Relaxed structures from a DFT study of a vacancy of Ga in free-standing monolayer GaS

They can include metastable forms and reference structures, such as a clean host or a free molecule. Learned potentials proposed many of the starting structures, and made any amorphous part.

A slab (Ga71S72, charge +1), relaxed in r2SCAN+rVV10:
143
Lattice="21.4627 0 0 -10.7314 18.5873 0 0 0 21" pbc="T T F"
S 10.696 14.296 7.801
S 7.017 14.34 7.877
S 5.207 17.537 7.935
S 8.766 17.498 7.886
S -7.083 14.409 8.045
S 17.891 2.162 8.098
S 5.301 11.269 8.129
S 8.902 11.272 8.087
S 12.534 11.306 8.118
S 3.487 14.414 8.091
S 10.676 2.065 8.242
S 14.272 2.084 8.158
S 12.498 5.158 8.204
S 16.094 5.182 8.198
S -3.566 8.239 8.219
S 7.109 8.183 8.216
S 10.714 8.221 8.176
S 14.311 8.24 8.18
S -5.343 11.327 8.173
S -1.796 11.331 8.214
S 1.745 11.305 8.194
S -0.058 14.447 8.2
S -3.596 14.46 8.237
S -9.267 17.473 8.152
S 1.692 17.556 8.164
S -1.769 5.126 8.296
S 8.9 5.129 8.27
S -0.007 8.195 8.282
S 3.535 8.164 8.275
S -1.896 17.568 8.299
S 7.081 2.046 8.372
S 1.745 5.028 8.412
S 5.301 5.06 8.377
S -5.504 17.564 8.45
S -0.053 1.91 8.606
S 3.475 1.966 8.609
Ga 8.855 15.338 8.817
Ga 17.709 0.015 8.946
Ga 12.434 15.288 8.926
Ga 5.32 15.474 9.039
Ga 10.697 12.347 9.094
Ga 7.102 12.353 9.109
Ga 16.086 3.102 9.228
Ga 8.915 9.247 9.235
Ga 12.514 9.259 9.232
Ga 3.545 12.362 9.208
Ga 14.313 12.359 9.185
Ga 1.754 15.48 9.224
Ga -7.486 18.388 9.235
Ga 3.528 18.578 9.174
Ga 10.691 0.003 9.307
Ga 12.503 3.098 9.274
Ga 10.719 6.181 9.292
Ga 14.302 6.187 9.273
Ga 17.884 6.183 9.314
Ga 5.331 9.245 9.283
Ga -1.794 9.269 9.314
Ga 1.768 9.262 9.327
Ga 16.098 9.266 9.267
Ga -3.578 12.363 9.278
Ga -0.014 12.374 9.279
Ga -5.401 15.415 9.314
Ga -1.808 15.477 9.324
Ga 10.307 18.358 9.336
Ga 8.929 3.092 9.371
Ga 3.524 6.14 9.43
Ga -0.024 6.161 9.428
Ga 7.122 6.16 9.357
Ga 7.11 0.011 9.453
Ga 5.351 3.053 9.533
Ga 19.577 3.109 9.459
Ga 1.71 3.061 9.673
Ga 9.036 15.518 11.217
Ga 17.942 0.082 11.349
Ga -8.861 15.357 11.333
S -8.445 17.874 11.34
Ga 7.189 12.474 11.547
Ga 10.743 12.469 11.544
Ga 5.423 15.526 11.479
S 9.493 17.827 11.513
Ga 14.397 -0.001 11.616
Ga -7.152 12.393 11.634
Ga 3.603 12.417 11.642
Ga 10.808 0.009 11.742
Ga 12.552 3.102 11.711
Ga 16.137 3.084 11.671
Ga 10.75 6.215 11.731
Ga 14.318 6.194 11.711
Ga 5.386 9.34 11.717
Ga 8.959 9.332 11.67
Ga 12.518 9.302 11.668
Ga 16.089 9.298 11.705
Ga -3.566 12.38 11.716
Ga 0.018 12.4 11.717
Ga 1.83 15.498 11.66
Ga 8.997 3.124 11.811
Ga -3.572 6.208 11.753
Ga 7.179 6.242 11.793
Ga -1.792 9.303 11.752
Ga 1.795 9.32 11.763
Ga -5.351 15.438 11.753
Ga -1.752 15.484 11.758
Ga 7.282 0.05 11.883
Ga -1.716 3.089 11.902
Ga -0.016 6.214 11.873
Ga 3.562 6.233 11.865
Ga 5.451 3.169 11.962
Ga 1.635 3.126 12.09
S 7.299 14.613 12.5
S 10.758 14.638 12.517
Ga 3.841 0.146 12.62
S 8.971 11.46 12.647
S 5.545 17.556 12.575
S 14.349 2.038 12.73
S 17.884 1.951 12.721
S 12.49 11.418 12.674
S 5.434 11.456 12.702
S -7.231 14.504 12.719
S 3.68 14.506 12.657
S 1.897 17.554 12.742
S 10.792 2.065 12.834
S 16.096 5.138 12.78
S 12.535 5.166 12.793
S -3.603 8.292 12.811
S 3.612 8.343 12.85
S 7.188 8.337 12.804
S 10.736 8.304 12.768
S 14.294 8.278 12.771
S -5.395 11.388 12.762
S -1.781 11.384 12.805
S 1.832 11.412 12.782
S -3.562 14.442 12.823
S 0.058 14.468 12.788
S -1.837 5.213 12.905
S 5.406 5.25 12.945
S 8.977 5.2 12.853
S -0.002 8.322 12.863
S -1.683 17.54 12.87
S -0.056 2.082 13.036
S 7.24 2.089 12.98
S 1.797 5.269 13.01
S -5.158 17.455 13.059
S 3.638 2.244 13.199

A slab (Ga71S72, charge +1), relaxed in rev-vdW-DF2:
143
Lattice="21.6599 0 0 -10.83 18.7581 0 0 0 21" pbc="T T F"
S 10.795 14.427 7.767
S 7.081 14.472 7.843
S 8.855 17.663 7.85
S 5.255 17.699 7.901
S -7.146 14.54 8.01
S 14.402 2.103 8.124
S 18.055 2.185 8.063
S 10.812 8.296 8.144
S 14.443 8.316 8.147
S -5.393 11.431 8.14
S 5.35 11.373 8.098
S 8.984 11.376 8.055
S 12.649 11.409 8.084
S 3.519 14.546 8.058
S -9.346 17.641 8.116
S 1.709 17.717 8.131
S 10.773 2.085 8.21
S 8.981 5.176 8.238
S 12.613 5.206 8.172
S 16.241 5.23 8.165
S 3.567 8.239 8.244
S -3.599 8.315 8.186
S -0.007 8.271 8.25
S 7.174 8.258 8.185
S -1.813 11.436 8.182
S 1.761 11.409 8.163
S -3.628 14.594 8.204
S -0.059 14.58 8.168
S 7.146 2.065 8.34
S 5.35 5.107 8.346
S -1.786 5.173 8.265
S -1.911 17.73 8.266
S 1.76 5.073 8.384
S -5.548 17.725 8.404
S -0.054 1.933 8.567
S 3.506 1.992 8.562
Ga 8.935 15.484 8.798
Ga 17.877 0.016 8.922
Ga 12.551 15.436 8.898
Ga 5.368 15.616 9.024
Ga 7.168 12.467 9.094
Ga 10.796 12.46 9.079
Ga 16.233 3.131 9.21
Ga 8.997 9.332 9.221
Ga 12.628 9.343 9.218
Ga 3.577 12.476 9.194
Ga 14.443 12.471 9.169
Ga 1.77 15.622 9.21
Ga -7.542 18.565 9.209
Ga 3.56 18.75 9.158
Ga 10.79 0.003 9.292
Ga 12.618 3.127 9.259
Ga 7.187 6.216 9.343
Ga 10.818 6.238 9.278
Ga 14.433 6.244 9.258
Ga 18.048 6.24 9.298
Ga 1.783 9.347 9.313
Ga 5.38 9.33 9.27
Ga -1.811 9.354 9.299
Ga 16.245 9.351 9.252
Ga -3.612 12.477 9.263
Ga -0.015 12.488 9.265
Ga -5.451 15.56 9.295
Ga -1.824 15.62 9.308
Ga 10.407 18.536 9.32
Ga 7.176 0.011 9.436
Ga 9.012 3.121 9.357
Ga -0.026 6.218 9.414
Ga 3.555 6.196 9.416
Ga 5.397 3.08 9.515
Ga 19.756 3.137 9.451
Ga 1.725 3.085 9.666
Ga 9.121 15.667 11.218
Ga 18.111 0.084 11.348
Ga -8.941 15.495 11.329
S -8.531 18.055 11.327
Ga 5.473 15.669 11.487
S 9.596 18 11.525
Ga 14.53 0 11.623
Ga -7.218 12.505 11.641
Ga 7.256 12.59 11.556
Ga 10.843 12.583 11.552
Ga 12.668 3.131 11.718
Ga 16.285 3.113 11.676
Ga 10.849 6.272 11.739
Ga 14.45 6.25 11.719
Ga 5.435 9.425 11.727
Ga 9.041 9.417 11.678
Ga 12.634 9.386 11.676
Ga 16.237 9.383 11.712
Ga -3.6 12.495 11.724
Ga 0.018 12.514 11.725
Ga 3.636 12.533 11.652
Ga 1.847 15.641 11.668
Ga 10.907 0.01 11.75
Ga 9.081 3.154 11.819
Ga -3.605 6.265 11.76
Ga 7.244 6.298 11.802
Ga -1.809 9.389 11.76
Ga 1.811 9.405 11.772
Ga -5.403 15.582 11.757
Ga -1.769 15.627 11.765
Ga 7.347 0.051 11.89
Ga -1.732 3.116 11.917
Ga -0.017 6.271 11.881
Ga 3.593 6.288 11.873
Ga 5.5 3.195 11.968
Ga 1.647 3.144 12.108
S 7.368 14.751 12.523
S 10.856 14.773 12.537
Ga 3.87 0.143 12.637
S 5.599 17.719 12.596
S 18.047 1.967 12.744
S 12.605 11.523 12.7
S 5.484 11.562 12.728
S 9.054 11.566 12.673
S -7.299 14.638 12.74
S 3.714 14.641 12.683
S 14.481 2.058 12.754
S 12.651 5.213 12.819
S 16.244 5.185 12.805
S -3.636 8.368 12.836
S 7.254 8.412 12.83
S 10.835 8.381 12.794
S 14.425 8.354 12.796
S -5.445 11.492 12.786
S -1.798 11.489 12.83
S 1.848 11.517 12.808
S -3.597 14.576 12.846
S 0.057 14.602 12.814
S 1.914 17.716 12.767
S 10.891 2.085 12.859
S 9.06 5.248 12.879
S -1.855 5.261 12.931
S -0.003 8.398 12.889
S 3.644 8.417 12.876
S -1.7 17.702 12.895
S 7.308 2.108 13.005
S 1.811 5.312 13.034
S 5.454 5.295 12.971
S -0.063 2.087 13.059
S -5.205 17.613 13.086
S 3.672 2.265 13.233

A slab (Ga71S72, net moment 1 μB), relaxed in rev-vdW-DF2:
143
Lattice="21.6599 0 0 -10.83 18.7581 0 0 0 21" pbc="T T F"
S 7.148 14.507 7.952
S 5.308 17.696 7.952
S 14.416 2.1 8.134
S 18.052 2.172 8.081
S 5.387 11.412 8.136
S 9.026 11.434 8.134
S 10.905 14.547 8.081
S 3.559 14.56 8.094
S 1.747 17.718 8.136
S 8.955 17.676 8.054
S 10.793 2.086 8.185
S 9 5.197 8.207
S 12.621 5.215 8.174
S 16.239 5.235 8.169
S -3.606 8.338 8.192
S -0.005 8.304 8.23
S 3.584 8.286 8.215
S 7.202 8.304 8.185
S 10.826 8.323 8.174
S 14.44 8.337 8.18
S 1.78 11.434 8.17
S 12.653 11.445 8.169
S -5.412 11.465 8.191
S -1.817 11.456 8.198
S -3.641 14.601 8.23
S -0.038 14.583 8.17
S -1.862 17.719 8.215
S 3.547 2.049 8.348
S 7.169 2.077 8.264
S 1.768 5.117 8.337
S -1.792 5.192 8.268
S 5.382 5.17 8.264
S -7.229 14.61 8.27
S -5.514 17.732 8.339
S -0.06 1.914 8.647
S -9.203 17.75 8.647
Ga 17.913 0.016 9.006
Ga 8.969 15.506 9.006
Ga 5.4 15.624 9.093
Ga 16.233 3.135 9.223
Ga 3.596 12.49 9.221
Ga 7.199 12.491 9.177
Ga 10.83 12.491 9.222
Ga 1.785 15.627 9.22
Ga 3.587 18.747 9.177
Ga 10.799 0.001 9.271
Ga 9.002 3.12 9.31
Ga 12.616 3.126 9.253
Ga 7.202 6.236 9.31
Ga 10.817 6.245 9.277
Ga 14.43 6.255 9.269
Ga 18.035 6.262 9.293
Ga -1.809 9.374 9.299
Ga 1.798 9.366 9.299
Ga 5.399 9.352 9.272
Ga 9.015 9.363 9.253
Ga 12.632 9.369 9.269
Ga 16.243 9.377 9.279
Ga -3.616 12.503 9.298
Ga -0.007 12.501 9.271
Ga 14.441 12.486 9.293
Ga -1.819 15.632 9.298
Ga 5.377 3.106 9.396
Ga 19.756 3.142 9.415
Ga -0.007 6.245 9.374
Ga 3.589 6.224 9.356
Ga 12.598 15.539 9.411
Ga -5.424 15.629 9.373
Ga -3.644 18.756 9.356
Ga 3.578 0.033 9.554
Ga 1.817 3.084 9.556
Ga 10.465 18.549 9.599
Ga 18.088 0.066 11.43
Ga 9.099 15.634 11.429
Ga 7.253 12.571 11.643
Ga 5.464 15.661 11.559
Ga 3.683 18.754 11.642
Ga 10.867 0.002 11.73
Ga 12.645 3.122 11.712
Ga 16.274 3.118 11.687
Ga 14.441 6.248 11.728
Ga 10.831 6.253 11.737
Ga -5.414 9.379 11.739
Ga 5.435 9.41 11.73
Ga 9.025 9.39 11.712
Ga 12.631 9.382 11.728
Ga 0.02 12.517 11.731
Ga 3.635 12.529 11.678
Ga 10.836 12.534 11.687
Ga 1.838 15.641 11.678
S 9.498 17.991 11.747
Ga 9.032 3.126 11.769
Ga -3.615 6.27 11.751
Ga 0.008 6.278 11.838
Ga 3.621 6.281 11.815
Ga 7.222 6.259 11.77
Ga -1.801 9.391 11.758
Ga 1.821 9.403 11.758
Ga -7.207 12.49 11.75
Ga -3.598 12.502 11.758
Ga -5.388 15.626 11.837
Ga -1.775 15.634 11.758
Ga -3.579 18.755 11.814
Ga -1.749 3.134 11.893
Ga 5.398 3.118 11.861
Ga -8.991 15.674 11.889
Ga 1.783 3.125 12.016
Ga -7.229 18.743 12.015
S 3.685 14.633 12.72
S 7.299 14.712 12.66
S 5.56 17.724 12.66
S 18.043 2.004 12.767
S 10.859 2.081 12.829
S 14.467 2.064 12.759
S 9.038 5.218 12.849
S 12.641 5.202 12.816
S 16.245 5.19 12.811
S 10.825 8.347 12.817
S 14.436 8.335 12.821
S -3.615 8.353 12.844
S 7.231 8.364 12.829
S -5.404 11.45 12.844
S -1.781 11.477 12.84
S 1.843 11.504 12.814
S 5.46 11.53 12.766
S 9.021 11.497 12.76
S 12.617 11.474 12.81
S 0.054 14.603 12.814
S 10.756 14.625 12.765
S 1.885 17.721 12.766
S -0.014 2.069 12.872
S 7.252 2.087 12.896
S 5.432 5.237 12.897
S -1.835 5.267 12.889
S 0.009 8.387 12.872
S 3.638 8.394 12.857
S -7.186 14.535 12.886
S -3.561 14.573 12.872
S -9.046 17.713 12.86
S -5.331 17.693 12.947
S -1.741 17.712 12.857
S 3.647 2.106 13.048
S 1.826 5.294 12.95

A slab (Ga71S72, charge -1), relaxed in rev-vdW-DF2:
143
Lattice="21.6599 0 0 -10.83 18.7581 0 0 0 21" pbc="T T F"
S 7.161 14.515 7.961
S 5.32 17.702 7.961
S 14.421 2.103 8.138
S 18.062 2.177 8.078
S 5.392 11.416 8.137
S 9.032 11.437 8.138
S 3.567 14.565 8.096
S 10.917 14.554 8.077
S 1.752 17.72 8.138
S 8.965 17.682 8.067
S 10.793 2.087 8.186
S -1.785 5.196 8.239
S 8.999 5.195 8.209
S 12.624 5.216 8.176
S 16.247 5.237 8.179
S -3.602 8.338 8.196
S -0.002 8.301 8.24
S 3.586 8.287 8.22
S 7.204 8.304 8.186
S 10.829 8.325 8.175
S 14.443 8.339 8.179
S 1.784 11.436 8.171
S -5.41 11.469 8.196
S -1.812 11.459 8.199
S 12.659 11.452 8.178
S -7.223 14.615 8.238
S -3.641 14.606 8.239
S -0.033 14.585 8.17
S -1.86 17.721 8.219
S 3.54 2.044 8.347
S 7.165 2.072 8.267
S 1.765 5.122 8.313
S 5.376 5.169 8.268
S -5.511 17.726 8.313
S -0.065 1.927 8.629
S -9.194 17.739 8.63
Ga 17.933 0.031 9.018
Ga 8.993 15.515 9.017
Ga 5.412 15.63 9.097
Ga 16.252 3.129 9.226
Ga 3.6 12.493 9.22
Ga 7.206 12.497 9.178
Ga 10.836 12.51 9.225
Ga 1.79 15.629 9.22
Ga 3.595 18.75 9.179
Ga 10.799 0 9.272
Ga 8.994 3.114 9.31
Ga 12.619 3.125 9.253
Ga 7.194 6.232 9.31
Ga 10.817 6.245 9.276
Ga -3.597 6.253 9.296
Ga 14.438 6.256 9.269
Ga -5.412 9.381 9.279
Ga -1.804 9.375 9.301
Ga 1.799 9.366 9.301
Ga 5.399 9.352 9.272
Ga 9.016 9.365 9.253
Ga 12.637 9.376 9.269
Ga -7.213 12.517 9.295
Ga -3.613 12.508 9.301
Ga -0.004 12.503 9.271
Ga -1.82 15.633 9.3
Ga 5.359 3.094 9.394
Ga 19.764 3.161 9.445
Ga -0.008 6.226 9.382
Ga 3.571 6.213 9.358
Ga 12.619 15.536 9.444
Ga -5.442 15.637 9.381
Ga -3.664 18.744 9.357
Ga 3.583 0.023 9.567
Ga 1.811 3.091 9.567
Ga 10.502 18.569 9.597
Ga 18.12 0.079 11.442
Ga 9.129 15.653 11.441
Ga 7.259 12.578 11.643
Ga 5.476 15.667 11.561
Ga 3.693 18.756 11.644
Ga 10.866 0.001 11.73
Ga 12.646 3.12 11.711
Ga 16.292 3.111 11.692
Ga 14.448 6.249 11.727
Ga 10.829 6.252 11.736
Ga -5.408 9.383 11.736
Ga 5.434 9.41 11.73
Ga 9.025 9.391 11.711
Ga 12.635 9.388 11.727
Ga 0.023 12.519 11.731
Ga 3.639 12.531 11.678
Ga 10.84 12.554 11.691
Ga 1.842 15.644 11.678
Ga 9.021 3.119 11.768
Ga -3.589 6.265 11.758
Ga 0.004 6.256 11.849
Ga 3.597 6.267 11.819
Ga 7.212 6.253 11.768
Ga -1.796 9.391 11.76
Ga 1.821 9.401 11.76
Ga -7.199 12.518 11.757
Ga -3.595 12.508 11.76
Ga -5.41 15.634 11.848
Ga -1.778 15.635 11.759
S 9.522 18.003 11.757
Ga -3.605 18.74 11.818
Ga -1.734 3.145 11.899
Ga 5.373 3.102 11.859
Ga -8.973 15.684 11.898
Ga 1.747 3.108 12.015
Ga -7.265 18.717 12.014
S 3.691 14.636 12.718
S 7.308 14.716 12.657
S 5.569 17.729 12.658
S 18.047 2.009 12.786
S 10.857 2.082 12.826
S 14.468 2.066 12.758
S 9.035 5.216 12.845
S 12.642 5.203 12.813
S 16.25 5.193 12.804
S 10.827 8.347 12.813
S 14.439 8.336 12.819
S -3.615 8.357 12.841
S 7.231 8.362 12.826
S -5.4 11.449 12.84
S -1.776 11.48 12.839
S 1.848 11.507 12.813
S 5.464 11.533 12.764
S 9.023 11.496 12.757
S 12.622 11.477 12.803
S 0.059 14.605 12.813
S 10.763 14.624 12.785
S 1.889 17.723 12.764
S -0.033 2.098 12.93
S 7.244 2.082 12.89
S 5.425 5.232 12.89
S -1.838 5.28 12.929
S 0.013 8.387 12.867
S 3.641 8.394 12.853
S -7.176 14.527 12.929
S -3.561 14.576 12.867
S -9.031 17.681 12.928
S -1.74 17.714 12.852
S 3.631 2.096 13.039
S 1.822 5.293 12.972
S -5.336 17.69 12.97

A slab (Ga71S72, charge -2, net moment 1 μB), relaxed in rev-vdW-DF2:
143
Lattice="21.6599 0 0 -10.83 18.7581 0 0 0 21" pbc="T T F"
S 3.607 2.083 8.158
S 7.218 2.081 8.201
S 10.83 2.084 8.199
S 14.442 2.081 8.201
S 18.053 2.083 8.159
S -1.81 5.238 8.158
S 1.81 5.239 8.158
S 5.411 5.211 8.201
S 9.024 5.21 8.201
S 12.636 5.21 8.201
S 16.249 5.211 8.201
S -3.613 8.344 8.196
S 0 8.348 8.197
S 3.613 8.344 8.196
S 7.22 8.337 8.199
S 10.83 8.338 8.201
S 14.44 8.337 8.199
S -5.41 11.457 8.195
S -1.803 11.465 8.194
S 1.803 11.465 8.194
S 5.41 11.457 8.195
S 9.023 11.466 8.201
S 12.637 11.466 8.2
S -7.198 14.571 8.158
S -3.6 14.584 8.196
S 0 14.587 8.194
S 3.6 14.584 8.197
S 7.198 14.571 8.158
S 10.83 14.593 8.158
S -5.388 17.707 8.158
S -1.797 17.715 8.195
S 1.797 17.715 8.195
S 5.388 17.707 8.158
S 0 1.994 8.331
S -9.101 17.76 8.327
S 9.102 17.76 8.329
Ga -1.746 3.098 9.228
Ga 1.746 3.098 9.227
Ga -9.02 15.698 9.226
Ga 9.02 15.698 9.227
Ga -7.275 18.721 9.226
Ga 7.275 18.721 9.227
Ga 5.37 3.1 9.274
Ga 9.015 3.118 9.287
Ga 12.645 3.118 9.287
Ga 16.29 3.101 9.275
Ga -3.585 6.244 9.278
Ga 0 6.232 9.26
Ga 3.585 6.244 9.278
Ga 7.208 6.248 9.287
Ga 14.452 6.248 9.287
Ga 10.83 6.253 9.289
Ga -5.411 9.381 9.288
Ga -1.805 9.378 9.284
Ga 1.805 9.378 9.284
Ga 5.411 9.381 9.288
Ga 9.023 9.392 9.287
Ga 12.637 9.392 9.287
Ga -7.216 12.531 9.277
Ga -3.611 12.506 9.283
Ga 0 12.505 9.285
Ga 3.611 12.506 9.284
Ga 7.215 12.531 9.277
Ga 10.83 12.557 9.274
Ga -5.433 15.642 9.26
Ga -1.806 15.632 9.284
Ga 1.806 15.632 9.284
Ga 5.433 15.642 9.26
Ga -3.63 18.741 9.277
Ga 3.63 18.741 9.277
Ga 0 18.754 9.288
Ga 0 0.001 11.197
Ga 3.62 -0.001 11.68
Ga 18.04 -0.001 11.68
Ga -1.809 3.136 11.681
Ga 1.809 3.136 11.681
Ga 5.381 3.107 11.735
Ga 9.016 3.119 11.745
Ga 12.644 3.119 11.745
Ga 16.279 3.107 11.735
Ga -3.589 6.244 11.739
Ga 0 6.233 11.729
Ga 3.589 6.244 11.739
Ga 7.209 6.249 11.745
Ga 14.451 6.249 11.745
Ga 10.83 6.253 11.748
Ga -5.412 9.381 11.746
Ga -1.805 9.377 11.743
Ga 1.805 9.377 11.743
Ga 5.412 9.381 11.746
Ga 9.023 9.391 11.745
Ga 12.637 9.391 11.745
Ga -7.217 12.528 11.739
Ga -3.611 12.507 11.742
Ga 0 12.505 11.745
Ga 3.611 12.507 11.743
Ga 7.217 12.528 11.739
Ga 10.83 12.545 11.735
Ga -9.019 15.624 11.68
Ga -5.432 15.642 11.728
Ga -1.807 15.632 11.742
Ga 1.807 15.632 11.742
Ga 5.432 15.642 11.729
Ga 9.019 15.624 11.68
Ga -3.628 18.744 11.739
Ga 3.628 18.744 11.739
Ga 0 18.754 11.746
S 0 2.041 12.662
S -9.063 17.738 12.662
S 9.063 17.738 12.662
S 3.599 2.078 12.83
S 7.214 2.08 12.826
S 10.83 2.084 12.836
S 14.446 2.08 12.826
S 18.061 2.078 12.83
S -1.801 5.216 12.842
S 1.801 5.216 12.842
S 5.408 5.207 12.826
S 9.023 5.209 12.835
S 12.637 5.209 12.835
S 16.252 5.207 12.826
S -3.609 8.339 12.835
S 0 8.335 12.824
S 3.609 8.339 12.835
S 7.22 8.337 12.836
S 10.83 8.34 12.835
S 14.44 8.337 12.836
S -5.413 11.463 12.834
S -1.804 11.464 12.836
S 1.804 11.464 12.836
S 5.413 11.463 12.835
S 9.024 11.471 12.826
S 12.636 11.471 12.826
S -7.213 14.591 12.841
S -3.612 14.591 12.824
S 0 14.588 12.836
S 3.612 14.591 12.824
S 7.213 14.591 12.842
S 10.83 14.603 12.83
S -5.413 17.71 12.841
S -1.804 17.715 12.835
S 1.804 17.715 12.835
S 5.413 17.709 12.842
